Relaxed structures: Fm-3m Li2Te(111) on I4/mmm La2O2Te(103)

6 cells of Li2Te(111) on 3 of La2O2Te(103), with [01-1] along [3-1-1]; the film is strained by +2.7% and −1.1% in the plane and −0.2% along its normal. The learned potential PET-MAD placed the film on the substrate, for up to three pairs of terminations. DFT then relaxed up to 6 Å on each side of the interface, with the rest of the substrate held and the rest of the film rigid, and the same atoms of each slab alone.

The interface (42 La, 60 Li, 42 O and 51 Te atoms), relaxed in r2SCAN+rVV10:
195
Lattice="2.0565 8.9872 0 -12.339 0 0 0 0 51.2" pbc="T T F"
O -10.281 4.047 6.817
O -6.168 4.047 6.817
O -2.055 4.047 6.817
La -10.285 1.771 7.487
La -6.172 1.771 7.487
La -2.059 1.771 7.487
La -8.232 4.905 7.517
La -4.119 4.905 7.517
La -0.006 4.905 7.517
Te -10.29 7.929 7.483
Te -6.176 7.929 7.483
Te -2.063 7.929 7.483
O -8.227 2.67 8.232
O -4.114 2.67 8.232
O -0.001 2.67 8.232
O -10.282 1.33 9.745
O -6.169 1.33 9.745
O -2.056 1.33 9.745
Te -10.282 5.098 10.427
Te -6.169 5.098 10.427
Te -2.056 5.098 10.427
La -8.228 7.998 10.351
La -4.115 7.998 10.351
La -0.002 7.998 10.351
La -8.227 2.172 10.583
La -4.114 2.172 10.583
La -0.001 2.172 10.583
O -10.283 8.901 11.208
O -6.17 8.901 11.208
O -2.057 8.901 11.208
O -8.226 7.506 12.687
O -4.113 7.506 12.687
O 0 7.506 12.687
Te -10.283 2.307 13.435
Te -6.17 2.307 13.435
Te -2.057 2.307 13.435
La -8.226 5.225 13.362
La -4.113 5.225 13.362
La 0 5.225 13.362
La -10.283 8.375 13.508
La -6.17 8.375 13.508
La -2.057 8.375 13.508
O -10.283 6.094 14.183
O -6.169 6.094 14.183
O -2.056 6.094 14.183
O -8.226 4.683 15.678
O -4.113 4.683 15.678
O 0 4.683 15.678
La -8.226 2.402 16.353
La -4.113 2.402 16.353
La 0 2.402 16.353
Te -8.226 8.47 16.426
Te -4.113 8.47 16.426
Te 0 8.47 16.426
La -10.283 5.552 16.499
La -6.17 5.552 16.499
La -2.057 5.552 16.499
O -10.283 3.271 17.173
O -6.17 3.271 17.173
O -2.057 3.271 17.173
O -8.226 1.859 18.669
O -4.113 1.859 18.669
O 0 1.859 18.669
La -10.283 8.565 19.344
La -6.169 8.565 19.344
La -2.057 8.565 19.344
Te -8.226 5.647 19.416
Te -4.113 5.647 19.416
Te 0 5.647 19.416
La -10.283 2.728 19.489
La -6.17 2.728 19.489
La -2.057 2.728 19.489
O -10.283 0.447 20.164
O -6.17 0.447 20.164
O -2.057 0.447 20.164
O -6.181 8.014 21.647
O -2.059 8.026 21.648
O -10.278 8.009 21.654
La -10.276 5.748 22.338
La -6.176 5.749 22.317
La -2.05 5.758 22.293
Te -4.111 2.862 22.416
Te 0.018 2.866 22.38
Te -8.212 2.827 22.476
La -8.234 8.902 22.497
La -4.126 8.911 22.48
La 0.003 8.911 22.482
O -4.121 6.608 23.133
O -8.231 6.585 23.18
O 0.014 6.608 23.15
O -2.058 5.274 24.631
O -10.252 5.244 24.743
O -6.144 5.215 24.677
Te -4.165 0.037 25.239
Te -0.051 0.066 25.284
La -2.017 2.961 25.275
Te -6.252 8.912 25.329
La -10.291 2.986 25.373
La -6.075 2.99 25.364
La -0.035 6.113 25.443
La -4.095 6.177 25.412
La -8.199 6.088 25.479
O -0.027 3.808 25.945
O -8.145 3.735 26.126
O -4.014 3.884 26.107
Li 0.048 1.214 27.845
Li -4.309 0.076 27.919
Li -7.961 3.262 27.928
Li -3.629 4.16 27.901
Li -6.558 8.003 27.935
Te -5.956 5.252 28.736
Te -1.512 6.413 28.693
Te -2.467 1.952 28.848
Te -6.841 0.782 28.946
Te -10.466 3.38 28.913
Li 1.166 5.926 28.948
Te -9.276 7.848 28.923
Li -0.764 3.868 29.739
Li -4.081 7.141 29.752
Li 0.356 8.516 29.76
Li -9.525 0.988 29.88
Li -5.084 2.602 29.85
Li -8.446 5.439 29.884
Li -5.871 5.085 31.616
Li -1.468 6.483 31.578
Li -6.882 0.592 31.681
Li -2.459 2.006 31.652
Li -10.366 3.469 31.691
Li -9.302 7.973 31.683
Te -9.545 0.983 32.635
Te -5.068 2.555 32.615
Te -0.642 3.999 32.579
Te -8.515 5.463 32.623
Te -4.053 7.018 32.572
Te 0.382 8.463 32.563
Li 0.168 1.48 33.525
Li -7.715 2.978 33.525
Li -3.259 4.476 33.525
Li 1.197 5.974 33.525
Li -6.687 7.472 33.525
Li -2.231 8.97 33.525
Li -9.543 0.999 35.398
Li -5.087 2.497 35.398
Li -0.631 3.995 35.398
Li -8.515 5.493 35.398
Li -4.059 6.991 35.398
Li 0.397 8.489 35.398
Te 0.168 1.489 36.329
Te -7.715 2.987 36.329
Te -3.26 4.485 36.329
Te 1.196 5.983 36.329
Te -6.687 7.481 36.329
Te -2.231 8.979 36.329
Li -6.915 0.481 37.26
Li -2.459 1.979 37.26
Li -10.343 3.477 37.26
Li -5.887 4.975 37.26
Li -1.431 6.473 37.26
Li -9.314 7.971 37.26
Li -4.287 0.001 39.133
Li 0.168 1.498 39.133
Li -7.715 2.996 39.133
Li -3.259 4.494 39.133
Li 1.197 5.992 39.133
Li -6.687 7.49 39.133
Te -6.915 0.491 40.064
Te -2.46 1.989 40.064
Te -10.343 3.486 40.064
Te -5.887 4.984 40.064
Te -1.432 6.482 40.064
Te -9.315 7.98 40.064
Li -9.542 0.97 40.994
Li -5.086 2.468 40.994
Li -0.63 3.966 40.994
Li -8.513 5.464 40.994
Li -4.058 6.962 40.994
Li 0.398 8.46 40.994
Li -6.922 0.482 42.845
Li -2.467 1.98 42.845
Li -10.35 3.478 42.845
Li -5.894 4.976 42.845
Li -1.438 6.474 42.845
Li -9.322 7.972 42.845
Te -9.547 0.974 43.802
Te -5.091 2.472 43.802
Te -0.635 3.97 43.802
Te -8.519 5.468 43.802
Te -4.063 6.966 43.802
Te 0.393 8.464 43.802
Li 0.162 1.452 44.452
Li -7.721 2.95 44.452
Li -3.266 4.448 44.452
Li 1.19 5.946 44.452
Li -6.693 7.444 44.452
Li -2.237 8.941 44.452

The strained slab of Fm-3m Li2Te(111) alone (60 Li and 30 Te atoms), relaxed in r2SCAN+rVV10:
90
Lattice="2.0565 8.9872 0 -12.339 0 0 0 0 30.24" pbc="T T F"
Li -4.285 0.035 7.017
Li 0.171 1.532 7.018
Li -7.713 3.035 7.02
Li -3.257 4.527 7.017
Li 1.198 6.026 7.021
Li -6.684 7.528 7.024
Te -6.914 0.515 7.663
Te -2.459 2.011 7.662
Te -10.343 3.508 7.661
Te -5.886 5.008 7.661
Te -1.431 6.504 7.662
Te -9.315 8.003 7.662
Li -9.545 1.006 8.619
Li -5.091 2.494 8.619
Li -0.633 3.996 8.619
Li -8.514 5.499 8.616
Li -4.057 6.989 8.619
Li 0.396 8.491 8.617
Li -6.92 0.517 10.461
Li -2.464 2.018 10.465
Li -10.344 3.515 10.463
Li -5.889 5.014 10.462
Li -1.431 6.513 10.465
Li -9.318 8.007 10.463
Te -9.549 0.997 11.402
Te -5.092 2.495 11.402
Te -0.637 3.992 11.402
Te -8.52 5.49 11.4
Te -4.064 6.989 11.402
Te 0.392 8.487 11.402
Li 0.161 1.475 12.296
Li -7.723 2.973 12.296
Li -3.267 4.47 12.296
Li 1.189 5.968 12.296
Li -6.694 7.466 12.296
Li -2.239 8.964 12.296
Li -9.551 0.994 14.169
Li -5.095 2.492 14.169
Li -0.639 3.99 14.169
Li -8.522 5.487 14.169
Li -4.067 6.985 14.169
Li 0.389 8.483 14.169
Te 0.16 1.484 15.1
Te -7.723 2.982 15.1
Te -3.267 4.48 15.1
Te 1.188 5.977 15.1
Te -6.695 7.475 15.1
Te -2.239 8.973 15.1
Li -6.923 0.476 16.032
Li -2.467 1.974 16.032
Li -10.35 3.472 16.032
Li -5.895 4.97 16.032
Li -1.439 6.468 16.032
Li -9.322 7.965 16.032
Li 0.161 1.493 17.904
Li -7.723 2.991 17.904
Li -3.267 4.489 17.904
Li 1.189 5.987 17.904
Li -6.694 7.484 17.904
Li -2.239 8.982 17.904
Te -6.923 0.485 18.835
Te -2.467 1.983 18.835
Te -10.351 3.481 18.835
Te -5.895 4.979 18.835
Te -1.439 6.477 18.835
Te -9.322 7.975 18.835
Li -9.549 0.965 19.765
Li -5.093 2.463 19.765
Li -0.638 3.961 19.765
Li -8.521 5.458 19.765
Li -4.065 6.956 19.765
Li 0.39 8.454 19.765
Li -6.93 0.477 21.616
Li -2.474 1.975 21.616
Li -10.358 3.473 21.616
Li -5.902 4.971 21.616
Li -1.446 6.468 21.616
Li -9.329 7.966 21.616
Te -9.555 0.969 22.573
Te -5.099 2.467 22.573
Te -0.643 3.965 22.573
Te -8.526 5.463 22.573
Te -4.071 6.96 22.573
Te 0.385 8.458 22.573
Li 0.154 1.447 23.223
Li -7.729 2.944 23.223
Li -3.273 4.442 23.223
Li 1.183 5.94 23.223
Li -6.701 7.438 23.223
Li -2.245 8.936 23.223
